Relaxed surfaces of C (R-3m)

Miller indices refer to the conventional cell with roughly a = 9.2 Å, c = 24.6 Å. A slab's termination, or an adsorbate's site, needn't be the most stable one. Unless it was free, the lattice is the bulk crystal's, which may come from another functional.

A (10-14) slab (C180), relaxed in r2SCAN+rVV10:
180
Lattice="9.1191 0 0 0 13.3445 0 0 0 29.1596" pbc="T T F"
C 3.138 1.091 6.507
C 5.981 1.091 6.507
C 3.864 2.334 6.455
C 5.255 2.334 6.455
C 3.838 13.229 6.551
C 5.281 13.229 6.551
C 3.135 3.311 7.235
C 5.985 3.311 7.235
C 1.961 1.289 7.318
C 7.158 1.289 7.318
C 3.392 12.195 7.442
C 5.727 12.195 7.442
C 1.969 2.686 7.77
C 7.15 2.686 7.77
C 3.836 4.245 8
C 5.283 4.245 8
C 4.56 11.555 8
C 1.509 0.283 8.143
C 7.61 0.283 8.143
C 2.262 12.415 8.237
C 6.857 12.415 8.237
C 1.531 3.032 9.04
C 7.589 3.032 9.04
C 3.38 4.582 9.305
C 5.739 4.582 9.305
C 4.56 11.15 9.331
C 0.793 0.552 9.454
C 8.326 0.552 9.454
C 2.258 11.988 9.618
C 6.861 11.988 9.618
C 2.234 3.989 9.805
C 6.885 3.989 9.805
C 0.794 2.073 9.937
C 8.325 2.073 9.937
C 4.56 4.802 10.153
C 3.392 11.366 10.153
C 5.728 11.366 10.153
C 1.508 12.935 10.375
C 7.611 12.935 10.375
C 1.474 2.358 11.255
C 7.645 2.358 11.255
C 2.031 3.762 11.275
C 7.088 3.762 11.275
C 0.699 8.492 11.344
C 8.42 8.492 11.344
C 0.704 6.067 11.435
C 8.415 6.067 11.435
C 1.407 7.262 11.404
C 7.712 7.262 11.404
C 4.56 4.479 11.459
C 3.836 11.726 11.466
C 5.284 11.726 11.466
C 1.966 13.314 11.618
C 7.153 13.314 11.618
C 1.957 1.379 12.044
C 7.162 1.379 12.044
C 1.239 4.845 12.124
C 7.88 4.845 12.124
C 1.42 9.48 12.119
C 7.699 9.48 12.119
C 3.32 4.005 12.176
C 5.8 4.005 12.176
C 2.602 7.469 12.233
C 6.518 7.469 12.233
C 3.138 12.701 12.174
C 5.981 12.701 12.174
C 2.582 8.873 12.664
C 6.537 8.873 12.664
C 0 4.374 12.845
C 3.859 0.352 12.934
C 5.26 0.352 12.934
C 3.153 1.583 12.874
C 5.967 1.583 12.874
C 3.854 2.777 12.856
C 5.265 2.777 12.856
C 0.723 10.437 12.861
C 8.396 10.437 12.861
C 2.532 5.091 13.022
C 6.587 5.091 13.022
C 3.09 6.495 13.025
C 6.029 6.495 13.025
C 3.033 9.258 13.917
C 6.086 9.258 13.917
C 0 4.07 14.159
C 1.179 10.802 14.156
C 7.94 10.802 14.156
C 3.769 6.793 14.341
C 5.351 6.793 14.341
C 2.331 4.882 14.495
C 6.788 4.882 14.495
C 2.331 10.225 14.665
C 6.788 10.225 14.665
C 3.769 8.314 14.818
C 5.351 8.314 14.818
C 1.179 4.304 15.003
C 7.94 4.304 15.003
C 0 11.036 15.001
C 3.033 5.848 15.243
C 6.086 5.848 15.243
C 3.09 8.612 16.134
C 6.029 8.612 16.134
C 2.532 10.016 16.138
C 6.587 10.016 16.138
C 3.859 1.41 16.226
C 5.26 1.41 16.226
C 3.153 0.179 16.286
C 5.967 0.179 16.286
C 0.723 4.67 16.298
C 8.396 4.67 16.298
C 0 10.733 16.315
C 3.854 12.33 16.304
C 5.265 12.33 16.304
C 2.582 6.234 16.495
C 6.537 6.234 16.495
C 2.602 7.638 16.926
C 6.518 7.638 16.926
C 3.138 2.406 16.986
C 5.981 2.406 16.986
C 1.42 5.627 17.041
C 7.699 5.627 17.041
C 1.239 10.262 17.036
C 7.88 10.262 17.036
C 3.32 11.102 16.983
C 5.8 11.102 16.983
C 1.957 0.384 17.116
C 7.162 0.384 17.116
C 1.966 1.792 17.542
C 7.153 1.792 17.542
C 3.836 3.381 17.694
C 5.284 3.381 17.694
C 0.704 9.04 17.724
C 8.415 9.04 17.724
C 4.56 10.628 17.7
C 0.699 6.615 17.815
C 8.42 6.615 17.815
C 1.407 7.845 17.755
C 7.712 7.845 17.755
C 2.031 11.345 17.885
C 7.088 11.345 17.885
C 1.474 12.749 17.905
C 7.645 12.749 17.905
C 1.508 2.171 18.784
C 7.611 2.171 18.784
C 3.392 3.741 19.007
C 5.728 3.741 19.007
C 4.56 10.304 19.007
C 0.794 13.034 19.222
C 8.325 13.034 19.222
C 2.234 11.118 19.355
C 6.885 11.118 19.355
C 2.258 3.118 19.542
C 6.861 3.118 19.542
C 0.793 1.21 19.706
C 8.326 1.21 19.706
C 4.56 3.956 19.828
C 3.38 10.524 19.854
C 5.739 10.524 19.854
C 1.531 12.074 20.12
C 7.589 12.074 20.12
C 2.262 2.692 20.923
C 6.857 2.692 20.923
C 1.509 1.479 21.017
C 7.61 1.479 21.017
C 4.56 3.552 21.16
C 3.836 10.862 21.159
C 5.283 10.862 21.159
C 1.969 12.42 21.389
C 7.15 12.42 21.389
C 3.392 2.912 21.718
C 5.727 2.912 21.718
C 1.961 0.473 21.841
C 7.158 0.473 21.841
C 3.135 11.796 21.925
C 5.985 11.796 21.925
C 3.838 1.878 22.609
C 5.281 1.878 22.609
C 3.138 0.671 22.653
C 5.981 0.671 22.653
C 3.864 12.773 22.704
C 5.255 12.773 22.704

A (01-15) slab (C180), relaxed in r2SCAN+rVV10:
180
Lattice="9.1191 0 0 4.5596 15.5063 0 0 0 27.9504" pbc="T T F"
C 8.394 5.846 6.418
C 9.844 5.846 6.418
C 7.951 7.202 6.526
C 10.288 7.202 6.526
C 9.119 8.048 6.604
C 7.697 4.849 7.098
C 10.541 4.849 7.098
C 2.301 7.495 7.295
C 6.819 7.495 7.295
C 9.119 9.164 7.435
C 8.419 3.797 7.778
C 9.82 3.797 7.778
C 2.595 5.164 7.863
C 6.525 5.164 7.863
C 3.051 6.463 7.929
C 6.068 6.463 7.929
C 6.821 8.651 8.164
C 11.417 8.651 8.164
C 7.952 9.473 8.226
C 10.287 9.473 8.226
C 1.407 3.437 8.956
C 7.712 3.437 8.956
C 2.602 4.288 9.046
C 6.517 4.288 9.046
C 3.766 7.005 9.146
C 5.353 7.005 9.146
C 3.051 8.33 9.336
C 6.068 8.33 9.336
C 8.397 9.964 9.5
C 9.841 9.964 9.5
C 8.414 3.052 10.086
C 9.824 3.052 10.086
C 3.085 4.699 10.235
C 6.034 4.699 10.235
C 3.765 6.035 10.413
C 5.354 6.035 10.413
C 2.599 8.766 10.562
C 6.52 8.766 10.562
C 7.697 9.595 10.65
C 10.541 9.595 10.65
C 8.395 14.682 10.67
C 9.844 14.682 10.67
C 3.38 0.518 10.776
C 5.739 0.518 10.776
C 4.56 1.391 10.85
C 7.696 13.656 11.313
C 10.542 13.656 11.313
C 2.229 0.796 11.496
C 6.89 0.796 11.496
C 1.24 3.274 11.471
C 7.88 3.274 11.471
C 2.529 4.204 11.55
C 6.59 4.204 11.55
C 4.56 2.52 11.587
C 3.03 6.555 11.62
C 6.09 6.555 11.62
C 2.591 7.866 11.723
C 6.528 7.866 11.723
C 8.424 9.223 11.838
C 9.814 9.223 11.838
C 8.421 12.595 11.982
C 9.817 12.595 11.982
C 6.534 13.958 12.071
C 11.705 13.958 12.071
C 6.086 15.267 12.144
C 12.152 15.267 12.144
C 2.029 2.107 12.201
C 7.09 2.107 12.201
C 9.119 3.787 12.162
C 3.32 3.036 12.277
C 5.799 3.036 12.277
C 2.326 5.51 12.262
C 6.793 5.51 12.262
C 7.695 8.159 12.491
C 10.543 8.159 12.491
C 9.119 4.907 12.908
C 7.94 5.779 12.986
C 10.298 5.779 12.986
C 8.396 7.122 13.111
C 9.842 7.122 13.111
C 7.714 12.226 13.157
C 10.525 12.226 13.157
C 6.517 13.072 13.245
C 11.721 13.072 13.245
C 0.791 0.282 13.343
C 8.328 0.282 13.343
C 1.47 1.62 13.517
C 7.65 1.62 13.517
C 3.856 3.26 13.662
C 5.264 3.26 13.662
C 8.415 11.84 14.289
C 9.823 11.84 14.289
C 6.029 13.48 14.433
C 12.209 13.48 14.433
C 5.351 14.818 14.607
C 12.887 14.818 14.607
C 1.958 2.027 14.706
C 7.162 2.027 14.706
C 3.154 2.874 14.794
C 5.965 2.874 14.794
C 3.837 7.978 14.84
C 5.282 7.978 14.84
C 3.381 9.32 14.964
C 5.738 9.32 14.964
C 4.56 10.192 15.042
C 3.136 6.941 15.459
C 5.984 6.941 15.459
C 6.886 9.59 15.689
C 11.353 9.59 15.689
C 7.88 12.064 15.673
C 10.359 12.064 15.673
C 6.588 12.993 15.749
C 11.65 12.993 15.749
C 4.56 11.313 15.788
C 6.086 15.339 15.806
C 12.152 15.339 15.806
C 1.974 1.142 15.879
C 7.145 1.142 15.879
C 3.861 2.505 15.969
C 5.258 2.505 15.969
C 3.865 5.877 16.113
C 5.255 5.877 16.113
C 7.15 7.234 16.228
C 11.088 7.234 16.228
C 7.589 8.545 16.331
C 10.649 8.545 16.331
C 7.088 10.896 16.401
C 11.15 10.896 16.401
C 9.119 12.58 16.363
C 5.799 11.825 16.479
C 12.439 11.825 16.479
C 6.788 14.304 16.455
C 11.45 14.304 16.455
C 3.136 1.444 16.637
C 5.983 1.444 16.637
C 9.119 13.709 17.101
C 7.94 14.582 17.174
C 10.299 14.582 17.174
C 3.835 0.417 17.281
C 5.284 0.417 17.281
C 3.138 5.505 17.301
C 5.981 5.505 17.301
C 1.96 6.334 17.388
C 7.159 6.334 17.388
C 8.325 9.065 17.537
C 9.914 9.065 17.537
C 7.644 10.401 17.716
C 10.594 10.401 17.716
C 3.854 12.048 17.864
C 5.265 12.048 17.864
C 3.837 5.136 18.45
C 5.282 5.136 18.45
C 7.611 6.77 18.615
C 10.628 6.77 18.615
C 8.326 8.095 18.805
C 9.913 8.095 18.805
C 7.162 10.812 18.905
C 11.076 10.812 18.905
C 5.967 11.663 18.994
C 12.272 11.663 18.994
C 3.392 5.626 19.724
C 5.727 5.626 19.724
C 2.262 6.449 19.786
C 6.857 6.449 19.786
C 7.61 8.637 20.021
C 10.628 8.637 20.021
C 7.154 9.935 20.087
C 11.084 9.935 20.087
C 3.859 11.303 20.172
C 5.26 11.303 20.172
C 4.56 5.936 20.515
C 2.259 7.604 20.655
C 6.86 7.604 20.655
C 3.137 10.251 20.853
C 5.982 10.251 20.853
C 4.56 7.052 21.346
C 3.391 7.897 21.425
C 5.728 7.897 21.425
C 3.835 9.254 21.532
C 5.284 9.254 21.532

A (0001) slab (C120), relaxed in r2SCAN+rVV10:
120
Lattice="9.1191 0 0 -4.5596 7.8974 0 0 0 27.4478" pbc="T T F"
C 1.424 0.015 6.469
C 7.695 0.015 6.469
C 0.725 1.226 6.469
C 8.395 1.226 6.469
C 3.86 6.657 6.469
C 5.259 6.657 6.469
C -1.179 2.305 7.272
C 1.179 2.305 7.272
C -3.153 5.724 7.272
C 3.153 5.724 7.272
C -1.974 7.766 7.272
C 1.974 7.766 7.272
C 0 3.004 7.799
C -1.958 6.395 7.799
C 1.958 6.395 7.799
C 3.034 0.939 8.031
C 6.086 0.939 8.031
C 2.33 2.158 8.031
C 6.789 2.158 8.031
C 3.856 4.801 8.031
C 5.263 4.801 8.031
C 0 3.565 9.024
C -1.472 6.115 9.024
C 1.472 6.115 9.024
C 3.768 0.745 9.325
C 5.351 0.745 9.325
C 2.529 2.89 9.325
C 6.59 2.89 9.325
C 3.321 4.262 9.325
C 5.798 4.262 9.325
C -1.239 3.636 9.882
C 1.239 3.636 9.882
C -2.03 5.007 9.882
C 2.03 5.007 9.882
C -0.791 7.152 9.882
C 0.791 7.152 9.882
C 3.089 1.783 10.183
C 6.03 1.783 10.183
C 4.56 4.331 10.183
C -0.704 3.097 11.176
C 0.704 3.097 11.176
C -2.229 5.739 11.176
C 2.229 5.739 11.176
C -1.525 6.959 11.176
C 1.525 6.959 11.176
C 2.603 1.503 11.408
C 6.516 1.503 11.408
C 4.56 4.891 11.408
C 2.586 0.131 11.933
C 6.533 0.131 11.933
C 1.407 2.174 11.933
C 7.713 2.174 11.933
C 3.38 5.592 11.933
C 5.739 5.592 11.933
C -0.699 1.239 12.735
C 0.699 1.239 12.735
C -3.836 6.673 12.735
C 3.836 6.673 12.735
C -3.137 7.883 12.735
C 3.137 7.883 12.735
C -0.699 4.026 14.712
C 0.699 4.026 14.712
C -1.422 5.279 14.712
C 1.422 5.279 14.712
C -0.724 6.49 14.712
C 0.724 6.49 14.712
C -1.407 3.091 15.514
C 1.407 3.091 15.514
C -2.586 5.134 15.514
C 2.586 5.134 15.514
C -1.179 7.57 15.514
C 1.179 7.57 15.514
C 4.56 0.373 16.039
C 2.603 3.762 16.039
C 6.516 3.762 16.039
C -0.704 2.168 16.272
C 0.704 2.168 16.272
C -3.034 6.204 16.272
C 3.034 6.204 16.272
C -2.33 7.423 16.272
C 2.33 7.423 16.272
C 4.56 0.934 17.265
C 3.089 3.482 17.265
C 6.03 3.482 17.265
C 2.03 0.258 17.566
C 7.089 0.258 17.566
C 1.239 1.629 17.566
C 7.881 1.629 17.566
C 3.768 6.01 17.566
C 5.351 6.01 17.566
C 3.321 1.003 18.123
C 5.798 1.003 18.123
C 2.529 2.374 18.123
C 6.59 2.374 18.123
C 3.768 4.52 18.123
C 5.351 4.52 18.123
C 0 1.7 18.424
C -3.088 7.048 18.424
C 3.088 7.048 18.424
C 3.856 0.464 19.417
C 5.263 0.464 19.417
C 2.33 3.107 19.417
C 6.789 3.107 19.417
C 3.034 4.326 19.417
C 6.086 4.326 19.417
C 0 2.261 19.649
C -2.602 6.767 19.649
C 2.602 6.767 19.649
C -1.179 2.96 20.176
C 1.179 2.96 20.176
C -2.586 5.396 20.176
C 2.586 5.396 20.176
C -1.406 7.439 20.176
C 1.406 7.439 20.176
C -0.725 4.039 20.979
C 0.725 4.039 20.979
C -1.424 5.25 20.979
C 1.424 5.25 20.979
C -0.699 6.505 20.979
C 0.699 6.505 20.979

A (10-14) slab (C300), relaxed in r2SCAN+rVV10 with the first 120 atoms held:
300
Lattice="9.1191 0 0 0 13.3445 0 0 0 38.8622" pbc="T T F"
C 2.33 10.218 14.669
C 6.789 10.218 14.669
C 3.773 8.31 14.819
C 5.346 8.31 14.819
C 1.18 4.315 14.995
C 7.939 4.315 14.995
C 0 11.026 15.008
C 3.033 5.85 15.239
C 6.086 5.85 15.239
C 3.09 8.605 16.133
C 6.029 8.605 16.133
C 2.531 10.008 16.14
C 6.588 10.008 16.14
C 3.863 1.378 16.213
C 5.256 1.378 16.213
C 3.158 0.15 16.269
C 5.961 0.15 16.269
C 0.724 4.676 16.287
C 8.395 4.676 16.287
C 0 10.725 16.314
C 3.856 12.304 16.293
C 5.263 12.304 16.293
C 2.582 6.231 16.487
C 6.538 6.231 16.487
C 2.601 7.636 16.919
C 6.518 7.636 16.919
C 3.14 2.367 16.983
C 5.98 2.367 16.983
C 1.42 5.627 17.028
C 7.699 5.627 17.028
C 1.242 10.256 17.034
C 7.877 10.256 17.034
C 3.318 11.083 16.977
C 5.801 11.083 16.977
C 1.958 0.358 17.092
C 7.161 0.358 17.092
C 1.978 1.763 17.524
C 7.141 1.763 17.524
C 3.836 3.318 17.724
C 5.283 3.318 17.724
C 1.402 7.844 17.742
C 7.717 7.844 17.742
C 0.703 9.035 17.718
C 8.416 9.035 17.718
C 4.56 10.614 17.697
C 0.696 6.616 17.798
C 8.423 6.616 17.798
C 2.028 11.331 17.871
C 7.091 11.331 17.871
C 1.47 12.734 17.878
C 7.649 12.734 17.878
C 1.526 2.144 18.772
C 7.593 2.144 18.772
C 3.38 3.679 19.016
C 5.739 3.679 19.016
C 4.56 10.312 19.003
C 0.787 13.028 19.192
C 8.333 13.028 19.192
C 2.23 11.12 19.342
C 6.889 11.12 19.342
C 2.23 3.105 19.52
C 6.889 3.105 19.52
C 0.787 1.198 19.67
C 8.333 1.198 19.67
C 3.38 10.547 19.847
C 5.739 10.547 19.847
C 4.56 3.913 19.86
C 1.526 12.082 20.09
C 7.593 12.082 20.09
C 1.47 1.492 20.984
C 7.649 1.492 20.984
C 2.028 2.895 20.992
C 7.091 2.895 20.992
C 0.703 5.191 21.144
C 8.416 5.191 21.144
C 1.402 6.382 21.12
C 7.717 6.382 21.12
C 0.696 7.609 21.064
C 8.423 7.609 21.064
C 3.836 10.907 21.139
C 5.283 10.907 21.139
C 4.56 3.612 21.165
C 1.978 12.463 21.338
C 7.141 12.463 21.338
C 1.958 0.523 21.77
C 7.161 0.523 21.77
C 1.242 3.97 21.829
C 7.877 3.97 21.829
C 1.42 8.598 21.834
C 7.699 8.598 21.834
C 3.318 3.143 21.885
C 5.801 3.143 21.885
C 2.601 6.59 21.943
C 6.518 6.59 21.943
C 3.14 11.859 21.879
C 5.98 11.859 21.879
C 2.582 7.994 22.375
C 6.538 7.994 22.375
C 0 3.501 22.548
C 3.158 0.731 22.593
C 5.961 0.731 22.593
C 3.856 1.922 22.569
C 5.263 1.922 22.569
C 0.724 9.55 22.575
C 8.395 9.55 22.575
C 3.863 12.848 22.65
C 5.256 12.848 22.65
C 2.531 4.218 22.722
C 6.588 4.218 22.722
C 3.09 5.621 22.729
C 6.029 5.621 22.729
C 3.033 8.375 23.623
C 6.086 8.375 23.623
C 0 3.2 23.854
C 1.18 9.91 23.867
C 7.939 9.91 23.867
C 3.773 5.915 24.043
C 5.346 5.915 24.043
C 2.33 4.008 24.193
C 6.789 4.008 24.193
C 3.138 1.069 6.512
C 5.981 1.069 6.512
C 3.865 2.312 6.453
C 5.255 2.312 6.453
C 3.838 13.207 6.562
C 5.281 13.207 6.562
C 3.135 3.293 7.227
C 5.984 3.293 7.227
C 1.962 1.272 7.322
C 7.158 1.272 7.322
C 3.392 12.178 7.458
C 5.727 12.178 7.458
C 1.969 2.672 7.766
C 7.15 2.672 7.766
C 3.836 4.231 7.988
C 5.283 4.231 7.988
C 4.56 11.541 8.02
C 1.509 0.27 8.151
C 7.61 0.27 8.151
C 2.262 12.403 8.252
C 6.857 12.403 8.252
C 1.53 3.025 9.034
C 7.589 3.025 9.034
C 3.38 4.577 9.291
C 5.739 4.577 9.291
C 4.56 11.144 9.354
C 0.793 0.546 9.461
C 8.326 0.546 9.461
C 2.258 11.983 9.635
C 6.861 11.983 9.635
C 2.234 3.987 9.794
C 6.886 3.987 9.794
C 0.795 2.071 9.936
C 8.325 2.071 9.936
C 4.56 4.801 10.138
C 3.392 11.364 10.174
C 5.728 11.364 10.174
C 1.508 12.935 10.388
C 7.611 12.935 10.388
C 1.474 2.363 11.252
C 7.645 2.363 11.252
C 2.031 3.767 11.266
C 7.088 3.767 11.266
C 0.699 8.499 11.343
C 8.42 8.499 11.343
C 4.56 4.485 11.446
C 0.704 6.074 11.427
C 8.415 6.074 11.427
C 1.407 7.268 11.399
C 7.712 7.268 11.399
C 3.836 11.731 11.485
C 5.283 11.731 11.485
C 1.965 13.321 11.628
C 7.154 13.321 11.628
C 1.956 1.387 12.047
C 7.163 1.387 12.047
C 1.239 4.851 12.114
C 7.88 4.851 12.114
C 1.421 9.484 12.121
C 7.698 9.484 12.121
C 3.32 4.012 12.166
C 5.799 4.012 12.166
C 2.603 7.474 12.229
C 6.517 7.474 12.229
C 3.138 12.71 12.188
C 5.981 12.71 12.188
C 2.583 8.876 12.665
C 6.536 8.876 12.665
C 3.854 2.788 12.85
C 5.265 2.788 12.85
C 0 4.381 12.836
C 3.859 0.365 12.941
C 5.26 0.365 12.941
C 3.152 1.595 12.875
C 5.967 1.595 12.875
C 0.723 10.437 12.866
C 8.396 10.437 12.866
C 2.533 5.096 13.014
C 6.587 5.096 13.014
C 3.091 6.499 13.02
C 6.028 6.499 13.02
C 3.035 9.257 13.918
C 6.085 9.257 13.918
C 0 4.08 14.15
C 1.179 10.797 14.162
C 7.94 10.797 14.162
C 3.769 6.794 14.337
C 5.35 6.794 14.337
C 2.333 4.885 14.487
C 6.786 4.885 14.487
C 2.333 9.341 24.375
C 6.786 9.341 24.375
C 3.769 7.432 24.525
C 5.35 7.432 24.525
C 1.179 3.428 24.7
C 7.94 3.428 24.7
C 0 10.146 24.712
C 3.035 4.969 24.944
C 6.085 4.969 24.944
C 3.091 7.727 25.842
C 6.028 7.727 25.842
C 2.533 9.13 25.849
C 6.587 9.13 25.849
C 3.859 0.516 25.921
C 5.26 0.516 25.921
C 0.723 3.788 25.996
C 8.396 3.788 25.996
C 0 9.845 26.026
C 3.854 11.438 26.013
C 5.265 11.438 26.013
C 3.152 12.63 25.987
C 5.967 12.63 25.987
C 2.583 5.35 26.197
C 6.536 5.35 26.197
C 2.603 6.752 26.633
C 6.517 6.752 26.633
C 3.138 1.515 26.675
C 5.981 1.515 26.675
C 1.421 4.742 26.741
C 7.698 4.742 26.741
C 1.239 9.375 26.748
C 7.88 9.375 26.748
C 3.32 10.213 26.697
C 5.799 10.213 26.697
C 1.956 12.839 26.815
C 7.163 12.839 26.815
C 1.965 0.905 27.234
C 7.154 0.905 27.234
C 3.836 2.494 27.378
C 5.283 2.494 27.378
C 0.704 8.152 27.435
C 8.415 8.152 27.435
C 4.56 9.74 27.416
C 0.699 5.727 27.519
C 8.42 5.727 27.519
C 1.407 6.957 27.463
C 7.712 6.957 27.463
C 2.031 10.459 27.596
C 7.088 10.459 27.596
C 1.474 11.863 27.61
C 7.645 11.863 27.61
C 1.508 1.291 28.475
C 7.611 1.291 28.475
C 3.392 2.862 28.688
C 5.728 2.862 28.688
C 4.56 9.424 28.724
C 0.795 12.155 28.926
C 8.325 12.155 28.926
C 2.234 10.239 29.068
C 6.886 10.239 29.068
C 2.258 2.242 29.227
C 6.861 2.242 29.227
C 0.793 0.335 29.401
C 8.326 0.335 29.401
C 4.56 3.082 29.508
C 3.38 9.649 29.571
C 5.739 9.649 29.571
C 1.53 11.201 29.828
C 7.589 11.201 29.828
C 2.262 1.823 30.61
C 6.857 1.823 30.61
C 1.509 0.611 30.711
C 7.61 0.611 30.711
C 4.56 2.685 30.842
C 3.836 9.994 30.874
C 5.283 9.994 30.874
C 1.969 11.554 31.096
C 7.15 11.554 31.096
C 3.392 2.047 31.404
C 5.727 2.047 31.404
C 1.962 12.954 31.54
C 7.158 12.954 31.54
C 3.135 10.933 31.635
C 5.984 10.933 31.635
C 3.838 1.018 32.3
C 5.281 1.018 32.3
C 3.865 11.914 32.409
C 5.255 11.914 32.409
C 3.138 13.156 32.35
C 5.981 13.156 32.35
